Tetragonal Ag2HgPbTe4 from first principles

This crystal was built from Ag2HgSnTe4 (I-42m; itself a constructed crystal) by replacing Sn by Pb.

We optimised the atoms and lattice with plane-wave r2SCAN in our DFT code, keeping the symmetry. We then ran the hybrid HSE06 (VASP) on the result. For comparison we relaxed it with PBEsol (our DFT code) and the machine-learned potential PET-OMat-S.

Computing times, on virtual CPUs of a shared AMD EPYC server
Method | k-points | One run
r2SCAN (our DFT code) | 7×7×7 | 2.9 min on 1 CPU
PBEsol (our DFT code) | 7×7×7 | 1.9 min on 1 CPU
r2SCAN+SOC (our DFT code) | 7×7×7 | 3.8 min on 2 CPUs
HSE06 (VASP) | 6×6×6 | not given
PET-OMat-S | n/a | under 1 s on 1 CPU
One run is the wall time to compute the 8-atom cell from scratch, at fixed geometry with those k-points, plus any analysis of its bands, orbitals and charges, which differs between methods. HSE06 (VASP) takes its exact exchange from every second k-point along each axis.

HSE06 tends to make a metal's bands too wide and its moments too large, so a GGA is often nearer to measurement. The density of states is a broadened average over interpolated bands, and can be 20% or more from the value at the Fermi level itself.

The crystal is tetragonal (I-42m). Its primitive cell in JSON:
{"lattice_angstrom": [[-3.2769, 3.2769, 6.4881], [3.2769, -3.2769, 6.4881], [3.2769, 3.2769, -6.4881]], "species": ["Ag", "Ag", "Pb", "Te", "Te", "Te", "Te", "Hg"], "fractional": [[0.25, 0.75, 0.5], [0.75, 0.25, 0.5], [0.5, 0.5, 0.0], [0.1123, 0.6212, 0.0], [0.3788, 0.3788, 0.4912], [0.6212, 0.1123, 0.0], [0.8877, 0.8877, 0.5088], [0.0, 0.0, 0.0]]}

Property | r2SCAN | HSE06 | PBEsol | PET-OMat-S
Formation energy (eV/atom) | −0.139 | n/a | −0.047 | −0.115
Volume per atom (Å³) | 34.83 | n/a | 33.66 | 35.86
Bulk modulus (GPa) | n/a | n/a | 43 | 35
Density of states at E_F (states/eV per atom) | 0.23 | 0.09 | 0.29 | n/a
Shear modulus (GPa) | n/a | n/a | 11 | 10
Debye temperature from elasticity (K) | n/a | n/a | 131 | 125
Highest phonon at Γ (cm⁻¹) | 142 | n/a | 147 | 132

It has no band gap in r2SCAN. It has none in HSE06 either.

At 0 K, r2SCAN finds no imaginary vibration at the zone centre.